Relaxed structures from a DFT study of these cases:
- an O vacancy with added 2 H near the interface of amorphous Al2O3 on bixbyite In2O3(001)
- an O vacancy near the interface of amorphous Al2O3 on bixbyite In2O3(001)

They can include metastable forms and reference structures, such as a clean host or a free molecule. Learned potentials proposed many of the starting structures, and made any amorphous part.

A periodic cell (Al44H2In48O137, charge +4), relaxed in r2SCAN:
231
Lattice="10.1571 0 0 0 10.1571 0 0 0 26.5713" pbc="T T T"
O 6.543 4.066 0.106
O 2.008 4.552 0.315
O 3.906 9.483 0.344
In 2.705 7.791 0.95
In 7.908 2.715 1.102
In 0.105 4.981 1.077
In 7.622 7.774 1.135
In 0.237 9.852 1.06
In 5.319 0.586 1.235
In 2.728 2.793 1.236
In 5.367 5.445 1.247
O 9.335 1.259 2.092
O 1.212 6.454 2.147
O 6.328 9.113 2.134
O 4.227 4.047 2.224
O 4.021 6.805 2.335
O 1.733 9.181 2.414
O 3.684 1.344 2.54
O 8.763 4.151 2.477
O 6.805 6.36 2.521
O 9.086 8.68 2.464
O 6.529 1.76 2.614
O 1.398 3.633 2.694
In 7.839 0.138 3.299
In 2.666 5.261 3.287
In 0.483 7.778 3.627
In 5.521 7.776 3.642
In 4.932 2.686 3.732
In 9.985 2.687 3.659
In 2.665 0.171 3.965
In 7.798 5.24 4.031
O 1.341 1.704 4.837
O 6.441 3.698 4.815
O 9.11 6.832 4.805
O 4.008 8.741 4.762
O 8.742 1.273 4.873
O 3.654 4.156 4.895
O 1.73 6.36 4.891
O 6.801 9.216 4.857
O 6.322 6.461 5.235
O 1.24 9.119 5.212
O 4.095 1.355 5.273
O 9.203 4.042 5.258
In 0.141 0.498 6.193
In 2.677 2.719 6.169
In 7.769 2.705 6.18
In 5.211 4.917 6.181
In 0.151 5.606 6.178
In 2.657 7.797 6.176
In 7.755 7.797 6.172
In 5.224 9.98 6.157
O 6.317 1.373 7.173
O 1.251 4.072 7.186
O 4.082 6.448 7.168
O 9.187 9.132 7.23
O 6.773 4.124 7.543
O 1.693 1.304 7.595
O 9.088 1.739 7.646
O 8.729 6.373 7.556
O 6.41 8.764 7.622
O 3.624 9.219 7.559
O 3.994 3.667 7.657
O 1.346 6.86 7.697
In 7.725 0.187 8.341
In 2.671 5.24 8.353
In 0.472 2.745 8.689
In 5.546 2.714 8.703
In 4.848 7.795 8.659
In 9.922 7.768 8.744
In 7.738 5.245 9.03
In 2.671 0.203 9.073
O 6.356 6.817 9.807
O 6.778 1.279 9.939
O 3.992 1.768 9.936
O 9.093 3.668 9.862
O 3.65 6.332 9.918
O 1.682 4.179 9.979
O 8.649 9.227 9.98
O 1.253 8.793 10.055
O 6.323 4.072 10.289
O 4.021 9.151 10.332
O 1.226 1.427 10.364
O 9.122 6.458 10.352
In 2.684 7.703 11.145
In 10.137 10.13 11.125
In 5.173 0.552 11.246
In 7.73 2.74 11.215
In 0.095 4.894 11.248
In 5.216 5.601 11.237
In 7.595 7.797 11.185
In 2.654 2.776 11.291
O 4.082 4.114 12.232
O 6.235 9.18 12.247
O 1.24 6.468 12.268
O 9.126 1.255 12.468
O 6.354 1.908 12.608
O 8.712 4.095 12.617
O 6.707 6.392 12.636
O 3.94 6.941 12.691
O 3.579 1.396 12.814
O 1.335 3.696 12.794
O 8.909 8.554 12.807
O 1.182 9.444 13.191
In 2.694 5.338 13.449
In 7.44 0.282 13.493
H 8.35 8.129 13.494
H 0.462 10.016 13.515
In 4.883 2.86 13.818
In 9.954 2.761 13.887
In 0.405 7.495 13.873
In 5.443 7.745 13.946
In 7.769 5.26 14.117
In 2.692 0.313 14.32
O 8.839 6.928 14.832
O 3.77 4.361 14.899
O 6.976 8.946 14.868
O 4.096 9.088 14.986
O 0.916 1.248 15.144
O 6.583 3.655 15.089
O 1.896 6.769 15.11
O 5.707 1.256 15.157
O 8.505 1.287 15.228
O 9.252 4.123 15.309
O 6.128 6.249 15.388
Al 7.073 2.112 15.825
Al 7.998 8.044 15.932
Al 4.766 0.118 16.13
Al 9.786 0.53 16.237
O 3.285 1.158 16.274
O 1.52 3.78 16.317
Al 6.063 4.816 16.376
Al 3.151 4.51 16.526
O 9.378 9.024 16.606
Al 1.852 2.037 16.833
Al 10.079 4.637 16.753
Al 1.704 6.967 16.858
O 4.74 3.912 17.186
O 0.069 6.358 17.206
O 7.541 4.83 17.431
O 7.332 7.678 17.481
O 0.51 1.159 17.639
O 7.226 2.034 17.556
O 2.888 5.885 17.607
O 5.626 9.828 17.551
O 1.486 8.395 17.89
O 9.749 3.821 18.343
Al 9.866 8.111 18.331
O 2.475 2.857 18.406
Al 7.985 3.348 18.522
Al 7.71 6.273 18.463
Al 5.889 8.231 18.608
Al 4.227 3.126 18.689
Al 6.47 0.769 18.753
O 4.137 7.911 18.845
O 6.231 6.53 19.32
Al 2.621 8.685 19.273
Al 0.72 0.695 19.384
O 4.956 1.673 19.363
Al 1.097 3.598 19.409
Al 3.361 6.16 19.473
O 9.001 6.926 19.493
O 9.683 9.522 19.506
O 2.427 0.227 19.696
O 6.868 3.878 19.729
O 4.287 4.521 19.719
O 6.764 9.388 19.657
O 7.719 1.462 19.959
O 0.355 2.203 20.243
O 1.86 4.941 20.192
O 2.119 7.335 20.259
Al 5.983 5.334 20.63
Al 8.222 9.825 20.682
Al 3.994 0.967 20.828
Al 6.576 2.567 20.985
O 4.357 6.314 21.177
Al 8.644 6.793 21.313
O 3.161 2.455 21.506
Al 3.797 4.185 21.502
O 5.614 1.227 21.744
Al 9.385 2.283 21.691
O 7.372 5.68 21.704
Al 1.698 6.173 21.656
O 5.528 3.951 21.834
O 7.94 8.376 21.806
O 3.765 9.512 21.755
O 9.233 0.524 21.978
O 10.109 6.117 22.044
O 7.856 2.962 22.115
Al 4.045 7.736 22.216
O 0.237 3.421 22.57
O 2.56 4.68 22.648
O 2.447 7.365 22.847
O 1.523 0.986 22.927
Al 1.907 2.867 22.868
Al 7.001 4.236 23.135
Al 2.96 0.001 23.209
Al 0.049 0.064 23.41
Al 6.991 8.304 23.373
Al 5.776 1.187 23.51
Al 10.011 4.977 23.464
O 5.266 7.767 23.495
O 0.15 8.563 23.946
O 6.959 10.036 23.979
O 4.138 0.939 24.106
O 6.215 2.744 24.163
O 8.476 4.676 24.194
O 6.171 5.423 24.157
O 8 7.374 24.443
Al 1.797 7.709 24.549
O 1.751 3.167 24.635
O 0.93 5.881 24.581
O 2.527 9.362 24.657
O 9.537 1.081 24.755
Al 4.882 6.377 24.904
Al 2.395 4.906 25.219
O 4.172 4.605 25.326
Al 7.522 5.798 25.296
Al 7.975 0.38 25.38
O 3.182 6.821 25.446
Al 9.487 7.788 25.41
Al 0.52 2.268 25.576
Al 5.322 3.277 25.591
Al 3.261 0.487 25.757
O 6.064 6.757 26.294
O 0.92 8.086 26.323
O 8.654 9.174 26.308
O 4.259 2.019 26.429
O 1.627 1.178 26.53
O 6.973 1.204 26.503
O 9.639 3.244 26.554
O 8.832 6.358 26.556

A periodic cell (Al44H2In48O137, charge +2), relaxed in r2SCAN:
231
Lattice="10.1571 0 0 0 10.1571 0 0 0 26.5713" pbc="T T T"
O 6.519 4.053 0.111
O 1.986 4.545 0.28
O 3.895 9.481 0.342
In 2.69 7.785 0.938
In 7.895 2.712 1.103
In 0.097 4.979 1.067
In 7.611 7.771 1.127
In 0.226 9.848 1.052
In 5.304 0.588 1.237
In 2.719 2.801 1.223
In 5.358 5.447 1.243
O 9.329 1.259 2.084
O 1.205 6.456 2.134
O 6.32 9.114 2.125
O 4.214 4.051 2.216
O 4.014 6.809 2.326
O 1.728 9.185 2.403
O 3.673 1.354 2.536
O 8.753 4.155 2.469
O 6.798 6.36 2.513
O 9.08 8.679 2.455
O 6.517 1.76 2.615
O 1.386 3.645 2.675
In 7.835 0.141 3.3
In 2.66 5.266 3.29
In 0.483 7.784 3.627
In 5.519 7.784 3.645
In 4.925 2.697 3.74
In 9.983 2.695 3.658
In 2.661 0.18 3.969
In 7.798 5.25 4.035
O 1.347 1.725 4.828
O 6.442 3.71 4.807
O 9.108 6.84 4.792
O 4.007 8.752 4.75
O 6.795 9.222 4.847
O 8.745 1.286 4.858
O 3.656 4.168 4.889
O 1.732 6.377 4.876
O 9.21 4.055 5.247
O 6.32 6.471 5.226
O 1.243 9.134 5.199
O 4.094 1.366 5.269
In 0.15 0.517 6.198
In 2.682 2.738 6.191
In 7.776 2.719 6.185
In 5.213 4.934 6.197
In 0.158 5.617 6.189
In 2.664 7.809 6.184
In 7.755 7.809 6.182
In 5.224 9.992 6.174
O 6.33 1.389 7.16
O 1.264 4.088 7.191
O 4.09 6.47 7.181
O 9.19 9.145 7.198
O 6.794 4.146 7.527
O 8.734 6.391 7.536
O 3.621 9.238 7.542
O 1.706 1.314 7.581
O 9.105 1.756 7.628
O 6.408 8.783 7.616
O 4.012 3.705 7.651
O 1.344 6.867 7.662
In 7.745 0.2 8.353
In 2.68 5.279 8.398
In 0.493 2.743 8.713
In 5.565 2.741 8.712
In 4.842 7.825 8.698
In 9.945 7.794 8.745
In 7.763 5.26 9.036
In 2.667 0.207 9.086
O 6.376 6.833 9.789
O 6.808 1.322 9.919
O 4.002 1.784 9.881
O 9.117 3.682 9.855
O 8.685 9.243 9.949
O 1.709 4.171 9.966
O 3.618 6.418 9.964
O 1.286 8.8 10.005
O 6.35 4.098 10.273
O 9.166 6.447 10.305
O 4.08 9.189 10.308
O 1.221 1.414 10.364
In 5.208 0.595 11.233
In 7.774 2.763 11.228
In 5.229 5.624 11.243
In 7.641 7.796 11.178
In 0.02 10.068 11.219
In 2.683 2.761 11.296
In 0.135 4.905 11.266
In 2.709 7.839 11.289
O 4.121 4.104 12.212
O 6.333 9.235 12.216
O 1.287 6.449 12.308
O 9.112 1.243 12.482
O 6.351 1.985 12.574
O 8.765 4.095 12.627
O 6.769 6.4 12.59
O 9.201 8.402 12.591
O 3.66 1.388 12.748
O 4.028 6.926 12.706
O 1.363 3.703 12.755
In 2.762 5.316 13.421
H 8.593 8.513 13.353
In 7.38 0.408 13.551
In 2.551 10.024 13.732
In 10.05 2.732 13.931
In 4.853 2.792 13.872
In 5.518 7.774 13.945
H 0.111 9.82 13.949
In 0.412 7.327 13.987
In 7.769 5.245 14.108
O 7.187 8.876 14.72
O 0.226 9.296 14.753
O 3.773 4.309 14.882
O 4.13 9.18 14.903
O 8.852 6.819 14.958
O 5.867 1.193 15.113
O 1.123 1.419 15.106
O 6.607 3.614 15.099
O 1.976 6.629 15.181
O 8.619 1.26 15.259
O 9.249 4.083 15.329
O 6.042 6.165 15.266
Al 7.197 2.105 15.839
Al 8.063 8.057 15.967
Al 4.705 0.226 16.08
Al 9.975 0.335 16.101
Al 6.05 4.802 16.333
O 3.494 1.419 16.416
O 1.539 3.856 16.359
Al 3.156 4.581 16.49
Al 1.9 2.051 16.703
Al 10.095 4.646 16.743
Al 1.714 6.954 16.903
O 9.199 9.045 16.939
O 4.729 3.984 17.19
O 0.092 6.35 17.249
O 7.103 7.575 17.337
O 7.513 4.846 17.416
O 0.621 1.066 17.549
O 5.589 9.855 17.505
O 7.224 2.06 17.575
O 2.918 5.908 17.656
O 1.497 8.409 17.9
O 9.735 3.835 18.341
O 2.429 2.847 18.439
Al 7.647 6.309 18.413
Al 9.881 8.172 18.398
Al 7.976 3.404 18.484
Al 5.861 8.252 18.534
Al 4.181 3.091 18.619
Al 6.48 0.763 18.707
O 4.139 7.925 18.876
Al 0.779 0.723 19.308
Al 2.624 8.688 19.279
O 4.989 1.704 19.387
Al 1.087 3.598 19.386
O 6.217 6.542 19.352
Al 3.393 6.157 19.465
O 8.931 6.977 19.461
O 6.824 9.363 19.565
O 9.78 9.54 19.615
O 2.475 0.234 19.709
O 6.897 3.877 19.742
O 4.285 4.486 19.703
O 7.71 1.424 19.995
O 0.34 2.191 20.215
O 1.858 4.913 20.232
O 2.116 7.324 20.252
Al 5.973 5.301 20.607
Al 8.236 9.835 20.659
Al 3.973 0.962 20.802
Al 6.54 2.538 20.953
O 4.328 6.283 21.18
Al 8.595 6.796 21.279
O 3.139 2.438 21.52
Al 3.759 4.177 21.47
Al 9.339 2.27 21.635
Al 1.677 6.166 21.632
O 5.586 1.203 21.749
O 7.342 5.676 21.718
O 5.498 3.934 21.825
O 7.907 8.381 21.794
O 3.755 9.495 21.765
O 9.19 0.532 22.012
O 10.076 6.122 22.011
O 7.816 2.947 22.106
Al 4.022 7.72 22.2
O 0.202 3.407 22.539
O 2.546 4.665 22.672
Al 1.875 2.856 22.846
O 2.424 7.35 22.838
O 1.506 0.975 22.939
Al 6.974 4.228 23.106
Al 2.949 10.155 23.203
Al 0.025 0.069 23.404
Al 9.982 4.97 23.423
Al 6.968 8.299 23.355
Al 5.758 1.18 23.502
O 5.245 7.745 23.486
O 0.134 8.564 23.943
O 6.929 10.022 23.99
O 4.124 0.93 24.115
O 6.201 2.73 24.168
O 8.458 4.67 24.178
O 6.151 5.401 24.16
O 7.979 7.371 24.431
Al 1.779 7.703 24.532
O 1.715 3.154 24.619
O 0.896 5.877 24.558
O 2.518 9.351 24.652
O 9.519 1.067 24.772
Al 4.861 6.367 24.889
Al 2.368 4.888 25.172
O 4.147 4.596 25.317
Al 7.51 5.794 25.273
Al 7.954 0.368 25.378
O 3.162 6.814 25.433
Al 9.471 7.78 25.395
Al 0.499 2.261 25.571
Al 5.304 3.278 25.581
Al 3.248 0.481 25.748
O 6.046 6.752 26.283
O 0.902 8.08 26.317
O 8.636 9.16 26.301
O 4.247 2.018 26.427
O 1.616 1.175 26.524
O 6.965 1.191 26.513
O 8.815 6.351 26.543
O 9.621 3.239 26.55

A periodic cell (Al44H2In48O137, charge +1, net moment 1 μB), relaxed in r2SCAN:
231
Lattice="10.1571 0 0 0 10.1571 0 0 0 26.5713" pbc="T T T"
O 6.591 4.016 0.115
O 1.974 4.528 0.204
O 3.879 9.394 0.327
In 2.653 7.709 0.933
In 0.106 4.926 1.037
In 7.891 2.659 1.144
In 7.604 7.701 1.142
In 0.213 9.785 1.077
In 2.721 2.791 1.183
In 5.311 5.38 1.182
In 5.274 0.516 1.254
O 9.315 1.202 2.097
O 1.192 6.401 2.132
O 6.313 9.056 2.122
O 4.21 3.991 2.219
O 3.995 6.747 2.297
O 1.721 9.116 2.405
O 3.651 1.307 2.521
O 8.767 4.113 2.475
O 6.764 6.284 2.493
O 9.072 8.617 2.46
O 6.501 1.699 2.62
O 1.383 3.599 2.642
In 7.826 0.088 3.318
In 2.655 5.211 3.298
In 0.483 7.726 3.642
In 5.504 7.713 3.636
In 4.912 2.643 3.743
In 9.986 2.655 3.665
In 2.655 0.126 3.963
In 7.786 5.197 4.026
O 4 8.693 4.741
O 1.345 1.678 4.824
O 6.438 3.652 4.81
O 9.103 6.782 4.786
O 6.783 9.164 4.836
O 8.741 1.245 4.864
O 3.649 4.111 4.894
O 1.73 6.325 4.881
O 9.205 4.008 5.247
O 6.319 6.413 5.213
O 1.247 9.088 5.202
O 4.085 1.304 5.258
In 0.151 0.477 6.207
In 2.68 2.673 6.2
In 7.773 2.68 6.203
In 5.22 4.874 6.204
In 0.151 5.566 6.199
In 2.669 7.762 6.198
In 7.755 7.756 6.17
In 5.218 9.94 6.17
O 6.312 1.349 7.162
O 1.259 4.029 7.189
O 4.102 6.418 7.17
O 9.182 9.104 7.168
O 8.733 6.345 7.54
O 1.704 1.271 7.601
O 9.104 1.718 7.64
O 6.788 4.107 7.554
O 6.411 8.729 7.589
O 3.639 9.185 7.562
O 4.015 3.623 7.654
O 1.351 6.816 7.673
In 7.72 0.164 8.337
In 2.688 5.2 8.37
In 0.48 2.715 8.743
In 4.896 7.765 8.701
In 9.936 7.769 8.728
In 5.564 2.695 8.754
In 2.685 0.172 9.106
In 7.758 5.241 9.066
O 6.803 1.282 9.934
O 9.112 3.678 9.885
O 3.704 6.283 9.907
O 6.426 6.829 9.858
O 8.638 9.19 9.886
O 4.013 1.736 9.983
O 1.706 4.154 9.983
O 1.276 8.781 9.997
O 6.346 4.065 10.31
O 9.187 6.45 10.328
O 4.054 9.117 10.342
O 1.248 1.378 10.388
In 2.683 7.635 11.102
In 10.069 10.103 11.123
In 5.237 0.512 11.28
In 2.666 2.756 11.346
In 7.754 2.751 11.277
In 0.134 4.928 11.29
In 5.276 5.611 11.297
In 7.745 7.775 11.297
O 4.12 4.094 12.241
O 6.326 9.148 12.241
O 1.237 6.579 12.343
H 2.419 9.844 12.306
O 9.164 1.427 12.384
O 6.387 1.818 12.637
O 9.237 8.789 12.611
H 1.91 9.336 12.55
O 8.724 4.181 12.658
O 6.765 6.414 12.665
O 3.987 6.945 12.676
O 1.351 3.78 12.773
O 3.498 1.356 12.907
In 7.713 0.151 13.417
In 2.705 5.379 13.464
In 4.916 2.816 13.821
In 9.962 2.856 13.916
In 0.335 7.64 13.973
In 5.46 7.814 13.95
In 7.818 5.345 14.183
In 2.538 0.383 14.515
O 3.803 4.341 14.882
O 6.928 9.049 14.898
O 0.836 9.415 14.924
O 8.815 7.003 14.969
O 4.085 9.161 15.016
O 6.698 3.641 15.086
O 8.619 1.22 15.184
O 5.705 1.363 15.231
O 1.026 1.745 15.233
O 1.898 6.604 15.16
O 6.025 6.2 15.33
O 9.334 4.238 15.393
Al 7.194 2.064 15.792
Al 10.038 0.351 16.048
Al 7.945 8.165 15.965
Al 4.753 0.218 16.12
Al 6.046 4.769 16.307
O 3.287 1.224 16.417
Al 3.217 4.751 16.466
O 1.623 4.003 16.551
Al 0.007 4.772 16.826
Al 1.78 7.093 16.85
Al 1.84 2.186 16.869
O 9.171 9.1 16.867
O 4.707 3.982 17.211
O 0.167 6.477 17.337
O 7.498 4.883 17.419
O 7.067 7.654 17.382
O 5.656 9.975 17.532
O 0.557 1.121 17.587
O 7.308 2.097 17.553
O 3.11 6.132 17.594
O 1.489 8.538 17.852
Al 9.85 8.15 18.304
O 9.772 3.941 18.433
Al 7.487 6.326 18.418
Al 8.006 3.463 18.477
Al 5.873 8.424 18.492
O 2.421 2.836 18.569
Al 6.534 0.858 18.725
Al 4.169 3.173 18.69
O 4.179 8.192 18.896
O 5.94 6.476 19.223
Al 2.574 8.753 19.235
Al 0.715 0.719 19.321
O 4.992 1.759 19.403
Al 3.843 6.408 19.356
O 8.784 6.99 19.435
Al 1.088 3.594 19.544
O 6.827 9.417 19.588
O 9.749 9.496 19.607
O 6.864 3.893 19.718
O 4.21 4.569 19.746
O 2.413 0.257 19.755
O 7.712 1.456 20.014
O 2.174 7.239 20.044
O 0.282 2.172 20.254
Al 5.914 5.271 20.63
O 1.833 4.73 20.66
Al 8.226 9.854 20.675
Al 3.951 0.972 20.808
Al 6.519 2.551 20.955
O 4.399 6.382 21.19
Al 8.517 6.831 21.249
Al 1.556 6.336 21.434
O 3.102 2.408 21.528
Al 3.639 4.188 21.535
Al 9.35 2.279 21.705
O 7.28 5.71 21.67
O 5.578 1.197 21.753
O 5.454 3.92 21.808
O 7.862 8.404 21.803
O 3.738 9.485 21.768
O 10.011 6.169 21.944
O 9.164 0.532 22.036
O 7.812 2.979 22.096
Al 4.02 7.731 22.246
O 0.25 3.4 22.603
O 2.362 7.31 22.722
O 1.474 0.928 22.946
Al 1.925 2.791 22.963
Al 6.923 4.2 23.117
O 2.846 4.436 23.103
Al 2.923 10.133 23.197
Al 10.156 0.03 23.419
Al 9.957 4.985 23.378
Al 6.943 8.296 23.374
Al 5.724 1.16 23.508
O 5.226 7.758 23.533
O 0.114 8.52 23.927
O 6.902 10.011 24.004
O 4.09 0.902 24.116
O 8.43 4.674 24.132
O 6.117 5.388 24.143
O 6.172 2.714 24.167
O 7.963 7.35 24.421
O 0.897 5.833 24.486
Al 1.751 7.618 24.485
O 2.519 9.267 24.614
O 1.721 2.988 24.722
O 9.488 1.011 24.786
Al 4.867 6.348 24.918
Al 2.447 4.782 25.049
Al 7.495 5.766 25.268
O 3.154 6.738 25.314
Al 7.925 0.327 25.404
Al 9.456 7.744 25.396
Al 0.47 2.167 25.625
O 4.241 4.583 25.581
Al 5.35 3.201 25.651
Al 3.22 0.403 25.753
O 6.066 6.733 26.279
O 0.899 8.012 26.288
O 8.621 9.117 26.312
O 4.241 1.939 26.433
O 6.925 1.171 26.511
O 8.815 6.309 26.521
O 1.588 1.062 26.556
O 9.597 3.172 26.566

A periodic cell (Al44H2In48O137, charge +2), relaxed in r2SCAN:
231
Lattice="10.1571 0 0 0 10.1571 0 0 0 26.5713" pbc="T T T"
O 9.601 3.169 0.006
O 6.587 4.007 0.131
O 1.979 4.537 0.215
O 3.878 9.396 0.337
In 2.656 7.708 0.928
In 0.104 4.931 1.031
In 7.892 2.657 1.147
In 7.599 7.702 1.139
In 0.215 9.784 1.077
In 2.72 2.791 1.181
In 5.305 5.377 1.176
In 5.276 0.518 1.255
O 9.317 1.2 2.111
O 1.188 6.398 2.142
O 6.311 9.056 2.132
O 4.207 3.994 2.23
O 3.991 6.748 2.304
O 1.718 9.114 2.417
O 3.651 1.307 2.531
O 8.77 4.112 2.484
O 6.759 6.284 2.498
O 9.068 8.616 2.469
O 6.501 1.697 2.632
O 1.388 3.592 2.653
In 7.825 0.086 3.316
In 2.651 5.21 3.294
In 0.48 7.727 3.64
In 5.5 7.712 3.632
In 4.91 2.643 3.741
In 9.985 2.654 3.663
In 2.652 0.127 3.962
In 7.783 5.197 4.023
O 1.34 1.678 4.837
O 6.433 3.652 4.819
O 9.102 6.782 4.797
O 4.001 8.692 4.753
O 6.782 9.165 4.846
O 8.736 1.243 4.875
O 3.645 4.114 4.905
O 1.728 6.323 4.891
O 6.316 6.415 5.223
O 1.246 9.087 5.215
O 4.081 1.305 5.27
O 9.2 4.008 5.258
In 0.145 0.477 6.205
In 2.677 2.675 6.198
In 7.77 2.679 6.201
In 5.216 4.874 6.201
In 0.148 5.566 6.197
In 2.665 7.761 6.197
In 7.751 7.757 6.169
In 5.216 9.938 6.166
O 6.308 1.349 7.168
O 1.255 4.032 7.197
O 4.099 6.417 7.179
O 9.178 9.105 7.176
O 8.729 6.348 7.55
O 1.699 1.273 7.612
O 6.784 4.106 7.561
O 6.407 8.73 7.598
O 3.634 9.182 7.572
O 9.1 1.718 7.651
O 4.01 3.624 7.665
O 1.347 6.816 7.684
In 7.715 0.165 8.336
In 2.684 5.201 8.369
In 0.476 2.716 8.742
In 4.889 7.766 8.701
In 9.929 7.769 8.728
In 5.562 2.695 8.752
In 2.682 0.173 9.108
In 7.751 5.242 9.066
O 6.797 1.284 9.934
O 9.109 3.678 9.885
O 3.692 6.29 9.911
O 6.418 6.831 9.861
O 8.637 9.193 9.887
O 4.007 1.738 9.983
O 1.701 4.154 9.985
O 1.273 8.778 10
O 6.341 4.07 10.311
O 9.181 6.448 10.332
O 1.242 1.376 10.394
O 4.046 9.124 10.351
In 2.683 7.643 11.112
In 10.067 10.099 11.127
In 5.228 0.521 11.287
In 2.662 2.759 11.348
In 7.747 2.753 11.275
In 0.127 4.924 11.291
In 5.267 5.613 11.299
In 7.739 7.777 11.297
O 4.113 4.098 12.24
O 6.326 9.155 12.233
O 1.235 6.578 12.332
H 2.394 9.838 12.279
O 9.152 1.424 12.371
H 1.883 9.342 12.547
O 6.378 1.826 12.63
O 9.234 8.785 12.6
O 8.718 4.179 12.652
O 6.761 6.414 12.658
O 3.983 6.942 12.675
O 1.341 3.782 12.765
O 3.498 1.357 12.892
In 7.704 0.156 13.421
In 2.696 5.381 13.475
In 4.911 2.818 13.83
In 9.955 2.854 13.919
In 0.333 7.643 13.972
In 5.459 7.808 13.957
In 7.809 5.34 14.184
In 2.541 0.384 14.51
O 3.787 4.329 14.88
O 8.807 7.005 14.941
O 6.931 9.041 14.888
O 0.826 9.43 14.887
O 4.089 9.162 14.998
O 6.691 3.638 15.08
O 1.888 6.626 15.135
O 8.618 1.226 15.167
O 5.709 1.353 15.214
O 1.028 1.747 15.22
O 6.021 6.188 15.32
O 9.33 4.242 15.38
Al 7.191 2.063 15.79
Al 10.04 0.351 16.04
Al 7.951 8.161 15.96
Al 4.756 0.213 16.115
Al 6.058 4.767 16.32
O 3.289 1.224 16.396
O 1.615 4.001 16.534
Al 3.222 4.723 16.479
Al 10.154 4.763 16.826
Al 1.777 7.079 16.843
O 9.179 9.098 16.849
Al 1.841 2.185 16.865
O 4.717 3.969 17.207
O 0.16 6.472 17.317
O 7.512 4.874 17.417
O 7.078 7.642 17.374
O 7.307 2.094 17.545
O 5.663 9.966 17.521
O 0.561 1.118 17.577
O 3.108 6.12 17.579
O 1.491 8.529 17.837
Al 9.852 8.151 18.3
O 9.777 3.932 18.43
Al 7.501 6.318 18.42
Al 8.011 3.445 18.489
Al 5.881 8.412 18.491
O 2.428 2.845 18.555
Al 6.532 0.853 18.722
Al 4.178 3.172 18.698
O 4.181 8.184 18.878
O 5.951 6.477 19.218
Al 2.578 8.751 19.222
Al 0.718 0.719 19.318
O 4.991 1.75 19.396
Al 3.841 6.407 19.356
O 8.797 6.989 19.432
Al 1.096 3.594 19.547
O 6.831 9.416 19.582
O 9.75 9.499 19.595
O 2.416 0.255 19.743
O 6.862 3.895 19.715
O 4.214 4.572 19.745
O 7.716 1.464 20
O 2.176 7.238 20.034
O 0.289 2.172 20.253
Al 5.918 5.277 20.632
O 1.84 4.731 20.661
Al 8.23 9.856 20.671
Al 3.957 0.97 20.809
Al 6.527 2.555 20.957
O 4.407 6.39 21.184
Al 8.524 6.834 21.25
Al 1.56 6.34 21.43
O 3.106 2.407 21.526
Al 3.645 4.186 21.54
Al 9.362 2.283 21.71
O 7.286 5.713 21.67
O 5.585 1.199 21.751
O 5.46 3.923 21.808
O 7.867 8.407 21.8
O 3.742 9.488 21.768
O 10.018 6.173 21.945
O 9.17 0.534 22.032
O 7.822 2.982 22.094
Al 4.027 7.735 22.245
O 0.261 3.404 22.606
O 2.369 7.31 22.72
O 1.478 0.931 22.953
Al 1.933 2.792 22.971
Al 6.93 4.201 23.119
O 2.858 4.432 23.111
Al 2.928 10.135 23.2
Al 0.001 0.031 23.419
Al 9.966 4.989 23.379
Al 6.948 8.3 23.372
Al 5.728 1.163 23.507
O 5.231 7.758 23.535
O 0.121 8.522 23.932
O 6.905 10.013 24.006
O 4.093 0.907 24.119
O 8.438 4.678 24.133
O 6.122 5.387 24.149
O 6.179 2.714 24.171
O 7.968 7.357 24.424
O 0.903 5.837 24.492
Al 1.757 7.619 24.48
O 2.526 9.266 24.616
O 1.724 2.993 24.732
O 9.489 1.01 24.788
Al 4.873 6.356 24.917
Al 2.451 4.785 25.056
Al 7.503 5.774 25.263
O 3.159 6.743 25.321
Al 7.926 0.327 25.405
Al 9.462 7.749 25.398
Al 0.47 2.166 25.626
O 4.246 4.588 25.596
Al 5.352 3.202 25.653
Al 3.222 0.402 25.755
O 6.071 6.736 26.285
O 0.901 8.018 26.299
O 8.624 9.118 26.319
O 4.243 1.94 26.44
O 6.93 1.164 26.522
O 8.818 6.311 26.524
O 1.589 1.063 26.564
